Relaxed structures from a DFT study of Au on Al's site at the 1/2⟨110⟩ edge dislocation in Al (Fm-3m)

They can include metastable forms and reference structures, such as a clean host or a free molecule. Learned potentials proposed many of the starting structures, and made any amorphous part.

The defect in the dipole's cell (Al743Au), relaxed in PBEsol with the first 504 atoms held:
744
Lattice="44.2214 0 0 0.0733 27.8419 2.4589 0 0 9.8355" pbc="T T T"
Al 5.705 1.381 0.748
Al 17.616 1.38 0.744
Al 8.663 1.494 0.717
Al 11.652 1.538 0.703
Al 14.649 1.497 0.713
Al 29.39 0.795 0.841
Al 26.454 0.918 0.82
Al 23.516 1.069 0.798
Al 44.054 1.094 0.795
Al 2.763 1.239 0.775
Al 20.571 1.227 0.774
Al 29.549 7.71 0.784
Al 32.38 7.662 0.786
Al 35.214 7.672 0.785
Al 38.047 7.735 0.78
Al 26.724 7.805 0.781
Al 40.875 7.838 0.775
Al 23.913 7.932 0.781
Al 43.688 7.966 0.775
Al 2.254 8.104 0.787
Al 21.132 8.079 0.795
Al 18.395 8.247 0.841
Al 4.997 8.258 0.827
Al 7.69 8.405 0.917
Al 15.707 8.394 0.939
Al 10.361 8.413 1.019
Al 13.035 8.398 1.031
Al 7.086 3.719 1.524
Al 16.238 3.718 1.517
Al 10.112 3.793 1.476
Al 13.195 3.79 1.47
Al 33.798 3.027 1.644
Al 27.994 3.139 1.628
Al 30.898 3.052 1.641
Al 36.697 3.073 1.636
Al 39.597 3.172 1.621
Al 25.085 3.265 1.61
Al 42.499 3.298 1.605
Al 1.188 3.435 1.587
Al 22.164 3.411 1.589
Al 4.118 3.578 1.564
Al 19.221 3.568 1.561
Al 30.992 10.008 1.591
Al 28.193 10.083 1.593
Al 25.406 10.202 1.598
Al 0.751 10.38 1.605
Al 22.637 10.352 1.61
Al 3.505 10.539 1.625
Al 19.889 10.521 1.634
Al 25.61 17.272 1.602
Al 22.864 17.443 1.628
Al 20.097 17.596 1.641
Al 6.101 17.719 1.649
Al 17.312 17.719 1.646
Al 8.904 17.8 1.65
Al 11.71 17.828 1.65
Al 14.514 17.8 1.649
Al 6.241 10.697 1.658
Al 17.155 10.689 1.668
Al 8.977 10.79 1.696
Al 11.7 10.8 1.716
Al 14.421 10.78 1.704
Al 11.655 6.036 2.095
Al 8.524 6.027 2.199
Al 14.783 6.018 2.173
Al 5.454 5.922 2.335
Al 17.883 5.912 2.322
Al 32.364 5.342 2.441
Al 29.497 5.393 2.436
Al 35.23 5.352 2.439
Al 38.097 5.42 2.431
Al 26.625 5.492 2.425
Al 40.967 5.527 2.42
Al 23.745 5.62 2.411
Al 43.842 5.652 2.407
Al 2.512 5.784 2.388
Al 20.845 5.761 2.386
Al 26.855 12.482 2.41
Al 24.095 12.63 2.425
Al 21.346 12.799 2.448
Al 24.37 19.717 2.442
Al 22.008 26.727 2.445
Al 4.394 26.88 2.424
Al 19.069 26.879 2.423
Al 7.321 27.003 2.404
Al 16.133 27.007 2.401
Al 4.802 12.976 2.467
Al 18.598 12.964 2.473
Al 7.563 13.094 2.491
Al 10.326 13.146 2.512
Al 13.083 13.143 2.515
Al 15.841 13.085 2.497
Al 21.592 19.866 2.459
Al 18.784 19.995 2.46
Al 7.463 20.091 2.46
Al 10.297 20.148 2.455
Al 13.13 20.15 2.454
Al 15.961 20.096 2.456
Al 27.911 26.417 2.5
Al 24.955 26.569 2.469
Al 22.045 1.147 3.245
Al 1.297 1.166 3.244
Al 4.233 1.311 3.221
Al 19.095 1.305 3.219
Al 7.181 1.444 3.191
Al 16.135 1.446 3.186
Al 10.153 1.526 3.166
Al 13.155 1.528 3.164
Al 30.964 7.679 3.245
Al 33.797 7.66 3.245
Al 36.631 7.697 3.241
Al 28.135 7.753 3.241
Al 39.463 7.782 3.236
Al 25.316 7.866 3.239
Al 42.284 7.9 3.233
Al 0.865 8.034 3.237
Al 22.517 8.003 3.244
Al 25.527 14.91 3.235
Al 30.859 0.752 3.307
Al 27.922 0.852 3.29
Al 24.986 0.992 3.268
Al 3.632 8.179 3.261
Al 19.757 8.16 3.271
Al 6.349 8.34 3.325
Al 17.047 8.333 3.343
Al 22.78 15.08 3.26
Al 20.027 15.244 3.281
Al 6.145 15.385 3.292
Al 17.263 15.379 3.293
Al 8.927 15.467 3.3
Al 11.709 15.494 3.305
Al 14.488 15.464 3.302
Al 26.151 21.96 3.344
Al 23.22 22.108 3.301
Al 20.329 22.245 3.282
Al 5.983 22.359 3.272
Al 8.851 22.444 3.263
Al 14.583 22.448 3.261
Al 17.453 22.364 3.269
Al 11.717 22.477 3.258
Al 9.027 8.428 3.433
Al 11.697 8.394 3.499
Al 14.37 8.41 3.452
Al 11.652 3.796 3.923
Al 2.65 3.506 4.036
Al 20.697 3.488 4.035
Al 17.735 3.647 4
Al 5.596 3.651 4.005
Al 8.59 3.769 3.958
Al 14.726 3.768 3.95
Al 32.348 3.03 4.102
Al 35.247 3.042 4.1
Al 29.447 3.089 4.094
Al 38.147 3.118 4.088
Al 26.541 3.199 4.078
Al 41.047 3.233 4.072
Al 23.627 3.337 4.059
Al 43.952 3.366 4.055
Al 29.592 10.04 4.051
Al 26.798 10.138 4.054
Al 24.019 10.274 4.062
Al 21.261 10.434 4.079
Al 2.13 10.458 4.072
Al 4.874 10.62 4.099
Al 18.521 10.609 4.109
Al 15.787 10.747 4.146
Al 7.609 10.757 4.136
Al 24.239 17.359 4.075
Al 21.483 17.522 4.095
Al 18.706 17.662 4.103
Al 7.502 17.765 4.108
Al 10.307 17.821 4.109
Al 13.113 17.821 4.108
Al 15.914 17.766 4.107
Al 24.828 24.307 4.126
Al 21.895 24.46 4.102
Al 4.472 24.598 4.084
Al 18.979 24.6 4.082
Al 7.372 24.71 4.068
Al 16.072 24.715 4.065
Al 10.271 24.779 4.057
Al 13.17 24.782 4.056
Al 10.341 10.801 4.169
Al 13.059 10.794 4.173
Al 10.096 6.039 4.586
Al 13.213 6.032 4.57
Al 6.968 5.985 4.738
Al 16.353 5.978 4.715
Al 19.376 5.836 4.822
Al 3.973 5.853 4.828
Al 11.724 27.094 4.846
Al 33.797 5.339 4.899
Al 28.062 5.438 4.89
Al 30.931 5.361 4.898
Al 36.663 5.38 4.894
Al 39.532 5.47 4.885
Al 25.187 5.554 4.878
Al 42.403 5.588 4.873
Al 1.063 5.718 4.858
Al 22.299 5.689 4.859
Al 28.239 12.423 4.863
Al 25.473 12.552 4.875
Al 22.72 12.714 4.894
Al 3.424 12.899 4.914
Al 19.973 12.884 4.919
Al 6.181 13.042 4.938
Al 17.221 13.032 4.944
Al 25.742 19.634 4.881
Al 22.986 19.793 4.912
Al 20.191 19.933 4.919
Al 6.047 20.046 4.921
Al 17.374 20.05 4.917
Al 8.88 20.126 4.916
Al 14.546 20.129 4.914
Al 11.713 20.156 4.913
Al 26.432 26.49 4.943
Al 23.481 26.648 4.915
Al 2.931 26.811 4.892
Al 20.538 26.804 4.893
Al 5.857 26.946 4.872
Al 17.601 26.947 4.871
Al 8.787 27.05 4.854
Al 14.664 27.054 4.852
Al 8.945 13.128 4.961
Al 14.462 13.121 4.967
Al 11.705 13.151 4.976
Al 8.663 1.494 5.635
Al 11.652 1.538 5.621
Al 14.649 1.497 5.631
Al 26.454 0.919 5.738
Al 23.516 1.069 5.716
Al 44.054 1.094 5.713
Al 2.763 1.239 5.692
Al 20.571 1.227 5.692
Al 5.705 1.381 5.666
Al 17.616 1.38 5.662
Al 29.549 7.71 5.702
Al 32.38 7.662 5.704
Al 35.214 7.672 5.702
Al 38.047 7.735 5.698
Al 26.724 7.805 5.698
Al 40.875 7.838 5.693
Al 23.913 7.932 5.698
Al 43.688 7.966 5.693
Al 2.254 8.104 5.704
Al 21.132 8.079 5.712
Al 4.997 8.258 5.745
Al 26.903 14.833 5.681
Al 24.154 14.994 5.707
Al 21.405 15.164 5.73
Al 4.758 15.325 5.746
Al 18.647 15.317 5.747
Al 21.772 22.178 5.749
Al 18.89 22.308 5.734
Al 7.418 22.407 5.726
Al 16.018 22.412 5.723
Al 10.284 22.468 5.719
Al 13.15 22.47 5.718
Al 29.39 0.795 5.759
Al 18.395 8.247 5.759
Al 7.69 8.405 5.835
Al 7.536 15.433 5.756
Al 15.876 15.428 5.757
Al 10.318 15.488 5.762
Al 13.099 15.486 5.763
Al 24.678 22.036 5.776
Al 10.361 8.413 5.937
Al 13.035 8.397 5.948
Al 15.707 8.394 5.856
Al 7.086 3.719 6.442
Al 16.238 3.718 6.435
Al 10.112 3.792 6.393
Al 13.195 3.789 6.388
Al 27.994 3.139 6.546
Al 39.597 3.172 6.539
Al 25.085 3.265 6.528
Al 42.499 3.298 6.522
Al 1.188 3.435 6.505
Al 22.164 3.411 6.507
Al 4.118 3.578 6.481
Al 19.221 3.568 6.479
Al 30.992 10.008 6.509
Al 28.193 10.083 6.511
Al 25.406 10.202 6.516
Al 0.751 10.38 6.522
Al 22.637 10.352 6.528
Al 3.505 10.539 6.543
Al 25.61 17.272 6.52
Al 22.864 17.443 6.545
Al 20.435 24.532 6.55
Al 5.922 24.658 6.534
Al 17.525 24.662 6.532
Al 8.822 24.752 6.52
Al 11.72 24.79 6.514
Al 14.621 24.756 6.518
Al 33.798 3.027 6.561
Al 30.898 3.052 6.558
Al 36.697 3.073 6.554
Al 19.889 10.521 6.552
Al 6.241 10.697 6.576
Al 17.155 10.689 6.586
Al 8.977 10.79 6.614
Al 11.7 10.8 6.634
Al 14.421 10.78 6.622
Al 20.097 17.596 6.559
Al 6.101 17.719 6.567
Al 17.312 17.719 6.564
Al 8.904 17.8 6.567
Al 11.71 17.828 6.567
Al 14.514 17.8 6.566
Al 26.307 24.227 6.601
Al 23.359 24.385 6.572
Al 11.655 6.036 7.013
Al 8.525 6.027 7.116
Al 14.782 6.018 7.09
Al 17.883 5.912 7.24
Al 38.097 5.42 7.349
Al 26.625 5.492 7.343
Al 40.967 5.527 7.338
Al 23.745 5.62 7.328
Al 43.842 5.652 7.325
Al 2.512 5.784 7.306
Al 20.845 5.761 7.304
Al 5.454 5.922 7.253
Al 26.855 12.481 7.327
Al 24.095 12.63 7.343
Al 4.394 26.88 7.342
Al 19.069 26.879 7.341
Al 7.321 27.003 7.321
Al 16.133 27.007 7.319
Al 10.255 27.081 7.307
Al 13.195 27.084 7.307
Al 32.364 5.342 7.358
Al 29.497 5.393 7.354
Al 35.23 5.352 7.356
Al 21.346 12.799 7.365
Al 4.802 12.976 7.385
Al 18.598 12.964 7.391
Al 7.563 13.094 7.408
Al 10.326 13.146 7.43
Al 13.083 13.143 7.433
Al 15.841 13.085 7.415
Al 24.37 19.717 7.36
Al 21.592 19.866 7.376
Al 18.784 19.995 7.377
Al 7.463 20.091 7.377
Al 10.297 20.148 7.373
Al 13.13 20.15 7.372
Al 15.961 20.096 7.374
Al 27.911 26.417 7.418
Al 24.955 26.569 7.387
Al 22.008 26.727 7.363
Al 4.233 1.311 8.139
Al 19.095 1.305 8.136
Al 7.181 1.444 8.108
Al 16.135 1.446 8.104
Al 10.153 1.526 8.083
Al 13.154 1.528 8.081
Al 30.859 0.752 8.224
Al 27.922 0.852 8.207
Al 24.986 0.992 8.185
Al 22.045 1.147 8.163
Al 1.297 1.166 8.161
Al 30.964 7.68 8.162
Al 33.797 7.66 8.162
Al 36.631 7.697 8.159
Al 28.135 7.753 8.158
Al 39.463 7.782 8.153
Al 25.316 7.866 8.156
Al 42.284 7.9 8.15
Al 0.865 8.034 8.155
Al 22.518 8.003 8.161
Al 3.632 8.179 8.178
Al 19.757 8.159 8.188
Al 6.349 8.34 8.242
Al 25.527 14.91 8.153
Al 22.78 15.08 8.178
Al 20.027 15.244 8.198
Al 6.145 15.385 8.21
Al 17.263 15.379 8.211
Al 8.927 15.467 8.218
Al 11.709 15.494 8.223
Al 14.488 15.464 8.22
Al 23.22 22.108 8.219
Al 20.329 22.245 8.2
Al 5.983 22.359 8.19
Al 8.851 22.444 8.18
Al 14.583 22.448 8.178
Al 17.453 22.364 8.187
Al 11.717 22.477 8.176
Al 17.047 8.334 8.26
Al 26.151 21.96 8.262
Al 9.026 8.428 8.35
Al 11.697 8.394 8.416
Al 14.37 8.41 8.369
Al 11.652 3.796 8.841
Al 17.735 3.647 8.917
Al 5.597 3.651 8.922
Al 8.59 3.769 8.875
Al 14.726 3.768 8.867
Al 32.348 3.03 9.02
Al 35.247 3.042 9.017
Al 29.447 3.089 9.011
Al 38.147 3.118 9.005
Al 26.541 3.199 8.996
Al 41.047 3.233 8.989
Al 23.627 3.337 8.976
Al 43.952 3.366 8.972
Al 2.649 3.506 8.953
Al 20.697 3.488 8.953
Al 29.592 10.04 8.968
Al 26.798 10.138 8.971
Al 24.019 10.274 8.979
Al 21.261 10.434 8.996
Al 2.13 10.458 8.99
Al 4.874 10.62 9.017
Al 18.522 10.609 9.026
Al 24.239 17.359 8.993
Al 21.483 17.522 9.012
Al 18.706 17.662 9.021
Al 7.502 17.765 9.025
Al 10.307 17.821 9.026
Al 13.113 17.821 9.025
Al 15.914 17.766 9.024
Al 24.828 24.307 9.044
Al 21.895 24.46 9.019
Al 4.472 24.598 9.001
Al 18.979 24.6 8.999
Al 7.372 24.71 8.985
Al 16.072 24.715 8.983
Al 10.271 24.779 8.975
Al 13.17 24.782 8.974
Al 15.787 10.747 9.063
Al 7.609 10.757 9.053
Al 10.341 10.801 9.086
Al 13.059 10.794 9.09
Al 10.095 6.039 9.503
Al 13.213 6.032 9.488
Al 16.352 5.978 9.631
Al 19.376 5.836 9.739
Al 3.973 5.853 9.745
Al 6.968 5.985 9.654
Al 33.797 5.339 9.816
Al 28.062 5.438 9.807
Al 30.931 5.361 9.815
Al 36.663 5.38 9.811
Al 39.532 5.47 9.802
Al 25.187 5.554 9.795
Al 42.403 5.588 9.79
Al 1.063 5.718 9.775
Al 22.299 5.689 9.777
Al 28.239 12.423 9.78
Al 25.473 12.552 9.792
Al 22.72 12.714 9.812
Al 3.424 12.899 9.832
Al 19.973 12.884 9.837
Al 25.742 19.634 9.798
Al 22.986 19.793 9.829
Al 20.191 19.933 9.836
Al 6.047 20.046 9.838
Al 17.374 20.05 9.834
Al 8.88 20.126 9.833
Al 14.546 20.129 9.831
Al 11.713 20.156 9.83
Al 23.481 26.648 9.833
Al 2.931 26.811 9.81
Al 20.538 26.804 9.81
Al 5.857 26.946 9.79
Al 17.601 26.948 9.788
Al 8.787 27.05 9.771
Al 11.724 27.094 9.764
Al 14.664 27.054 9.77
Al 6.181 13.042 9.855
Al 17.221 13.032 9.861
Al 8.945 13.128 9.878
Al 14.462 13.122 9.884
Al 11.705 13.151 9.893
Al 26.432 26.49 9.86
Al 26.903 14.833 10.599
Al 24.154 14.994 10.624
Al 21.405 15.164 10.648
Al 7.418 22.407 10.643
Al 16.018 22.412 10.64
Al 10.284 22.468 10.636
Al 13.15 22.47 10.635
Al 4.758 15.325 10.664
Al 18.647 15.317 10.664
Al 7.536 15.433 10.673
Al 15.876 15.428 10.674
Al 10.318 15.488 10.68
Al 13.099 15.486 10.681
Al 24.677 22.036 10.693
Al 21.772 22.178 10.667
Al 18.89 22.308 10.651
Al 17.525 24.662 11.449
Al 8.822 24.751 11.437
Al 11.72 24.79 11.431
Al 14.621 24.756 11.435
Al 26.307 24.227 11.519
Al 23.359 24.385 11.489
Al 20.435 24.532 11.468
Al 5.922 24.658 11.452
Al 10.255 27.081 12.225
Al 13.195 27.084 12.224
Al 35.271 0.739 0.847
Al 38.2 0.826 0.832
Al 41.126 0.949 0.812
Al 32.329 0.728 0.852
Al 31.081 17.032 1.533
Al 33.811 17.031 1.534
Al 33.796 9.989 1.59
Al 36.602 10.021 1.591
Al 39.405 10.106 1.592
Al 42.198 10.233 1.595
Al 36.521 17.022 1.556
Al 28.346 17.11 1.568
Al 39.261 17.116 1.59
Al 41.987 17.305 1.623
Al 0.53 17.455 1.635
Al 3.306 17.599 1.646
Al 32.461 19.423 2.206
Al 35.156 19.432 2.231
Al 29.787 19.411 2.291
Au 37.819 19.399 2.331
Al 32.404 12.327 2.394
Al 35.186 12.33 2.399
Al 29.627 12.377 2.399
Al 37.968 12.392 2.406
Al 40.744 12.503 2.416
Al 43.511 12.657 2.426
Al 2.047 12.819 2.445
Al 27.101 19.546 2.39
Al 40.489 19.585 2.421
Al 1.469 26.74 2.443
Al 43.252 19.734 2.455
Al 1.818 19.867 2.465
Al 4.634 19.992 2.464
Al 30.879 26.31 2.527
Al 33.877 26.28 2.535
Al 36.869 26.322 2.516
Al 39.813 26.444 2.483
Al 42.761 26.596 2.462
Al 31.041 14.69 3.189
Al 33.797 14.669 3.183
Al 36.557 14.695 3.203
Al 28.281 14.769 3.211
Al 39.319 14.786 3.227
Al 42.077 14.935 3.246
Al 33.802 0.722 3.311
Al 36.737 0.775 3.3
Al 39.664 0.884 3.28
Al 42.591 1.022 3.262
Al 0.611 15.1 3.265
Al 3.373 15.255 3.281
Al 41.538 21.977 3.315
Al 0.235 22.116 3.296
Al 3.112 22.243 3.282
Al 38.571 21.812 3.387
Al 29.189 21.824 3.464
Al 32.319 21.785 3.593
Al 35.359 21.808 3.61
Al 32.393 9.991 4.05
Al 35.198 9.998 4.049
Al 38.004 10.058 4.05
Al 32.442 17.024 3.987
Al 35.155 17.014 4
Al 29.714 17.059 4.008
Al 37.89 17.055 4.044
Al 26.978 17.185 4.044
Al 40.805 10.166 4.052
Al 43.588 10.305 4.057
Al 40.634 17.203 4.069
Al 43.372 17.38 4.089
Al 1.915 17.531 4.101
Al 4.701 17.663 4.107
Al 39.93 24.179 4.14
Al 42.874 24.324 4.117
Al 1.57 24.467 4.099
Al 30.808 24.042 4.212
Al 33.858 24.041 4.243
Al 36.948 24.04 4.18
Al 27.793 24.15 4.164
Al 31.127 19.407 4.699
Al 33.811 19.426 4.652
Al 36.477 19.406 4.719
Al 28.449 19.462 4.803
Al 31.015 12.346 4.855
Al 33.795 12.324 4.854
Al 36.577 12.353 4.861
Al 39.358 12.44 4.87
Al 42.13 12.58 4.879
Al 0.668 12.738 4.894
Al 39.158 19.467 4.864
Al 41.862 19.655 4.895
Al 0.419 19.802 4.923
Al 3.223 19.932 4.923
Al 41.289 26.518 4.928
Al 44.224 26.666 4.91
Al 32.367 26.292 4.999
Al 35.38 26.292 4.986
Al 29.389 26.356 4.975
Al 38.342 26.382 4.959
Al 32.418 14.671 5.641
Al 41.128 0.952 5.73
Al 29.66 14.72 5.657
Al 35.177 14.675 5.651
Al 37.939 14.725 5.682
Al 40.699 14.858 5.698
Al 43.454 15.018 5.716
Al 1.991 15.179 5.733
Al 1.677 22.18 5.748
Al 4.549 22.304 5.735
Al 32.33 0.727 5.769
Al 35.27 0.739 5.766
Al 38.2 0.823 5.75
Al 40.064 21.899 5.798
Al 43.003 22.043 5.757
Al 37.033 21.79 5.933
Al 27.651 21.884 5.851
Al 30.765 21.793 6.004
Al 33.853 21.778 6.085
Al 33.795 17.015 6.446
Al 33.796 9.988 6.508
Al 36.602 10.022 6.508
Al 39.405 10.108 6.509
Al 42.199 10.233 6.512
Al 31.077 17.031 6.453
Al 36.522 17.04 6.467
Al 28.343 17.109 6.485
Al 39.26 17.133 6.514
Al 41.997 17.299 6.538
Al 0.531 17.455 6.555
Al 3.308 17.599 6.563
Al 29.295 24.082 6.646
Al 38.445 24.107 6.621
Al 41.407 24.252 6.582
Al 0.115 24.396 6.566
Al 3.022 24.534 6.551
Al 32.338 24.027 6.7
Al 35.424 24.015 6.664
Al 32.454 19.418 7.126
Al 35.126 19.396 7.138
Al 29.782 19.413 7.208
Al 32.405 12.328 7.312
Al 35.185 12.33 7.316
Al 29.628 12.378 7.318
Al 37.968 12.39 7.326
Al 40.746 12.505 7.333
Al 43.51 12.659 7.344
Al 37.804 19.422 7.252
Al 27.1 19.545 7.308
Al 40.507 19.579 7.346
Al 2.046 12.819 7.363
Al 43.253 19.73 7.374
Al 1.822 19.867 7.382
Al 4.634 19.992 7.382
Al 36.863 26.327 7.435
Al 39.819 26.449 7.401
Al 42.759 26.594 7.376
Al 1.468 26.739 7.359
Al 30.876 26.311 7.45
Al 33.88 26.276 7.453
Al 31.038 14.689 8.106
Al 33.795 14.664 8.1
Al 36.556 14.692 8.125
Al 28.28 14.768 8.127
Al 33.797 0.723 8.228
Al 36.736 0.776 8.219
Al 39.666 0.885 8.199
Al 42.591 1.022 8.18
Al 39.323 14.783 8.151
Al 42.078 14.94 8.165
Al 0.611 15.102 8.184
Al 3.373 15.255 8.198
Al 41.563 21.985 8.226
Al 0.237 22.116 8.211
Al 3.114 22.243 8.201
Al 38.567 21.837 8.334
Al 29.191 21.826 8.38
Al 32.333 21.777 8.529
Al 35.464 21.763 8.478
Al 32.444 17.022 8.907
Al 35.159 17.007 8.92
Al 29.712 17.058 8.925
Al 37.893 17.061 8.942
Al 32.393 9.991 8.967
Al 35.199 9.999 8.967
Al 38.005 10.059 8.967
Al 40.804 10.167 8.969
Al 43.588 10.305 8.975
Al 26.977 17.184 8.963
Al 40.62 17.222 8.993
Al 43.365 17.382 9.011
Al 1.916 17.529 9.018
Al 4.702 17.663 9.025
Al 42.879 24.332 9.031
Al 1.57 24.468 9.017
Al 30.808 24.038 9.134
Al 33.896 24.012 9.15
Al 36.94 24.055 9.107
Al 27.793 24.15 9.081
Al 39.934 24.183 9.056
Al 31.125 19.406 9.614
Al 33.804 19.418 9.585
Al 36.46 19.366 9.629
Al 28.447 19.462 9.721
Al 31.016 12.347 9.773
Al 33.794 12.322 9.772
Al 36.577 12.352 9.779
Al 39.356 12.44 9.788
Al 42.13 12.578 9.796
Al 0.668 12.739 9.812
Al 39.137 19.509 9.77
Al 41.856 19.665 9.826
Al 0.417 19.8 9.837
Al 3.223 19.932 9.842
Al 41.292 26.521 9.848
Al 44.227 26.668 9.827
Al 32.377 26.281 9.91
Al 35.375 26.294 9.908
Al 29.39 26.355 9.894
Al 38.344 26.381 9.88
Al 29.659 14.72 10.575
Al 32.419 14.674 10.561
Al 35.172 14.664 10.568
Al 37.938 14.731 10.597
Al 40.704 14.846 10.613
Al 43.455 15.021 10.634
Al 1.993 15.178 10.651
Al 40.122 21.926 10.703
Al 43.019 22.053 10.678
Al 1.677 22.179 10.665
Al 4.549 22.303 10.654
Al 27.651 21.884 10.767
Al 30.76 21.791 10.923
Al 37.008 21.771 10.865
Al 33.901 21.775 10.982
Al 38.442 24.076 11.538
Al 41.414 24.262 11.507
Al 0.115 24.399 11.484
Al 3.022 24.534 11.468
Al 32.346 24.021 11.604
Al 35.425 24.024 11.6
Al 29.292 24.083 11.566
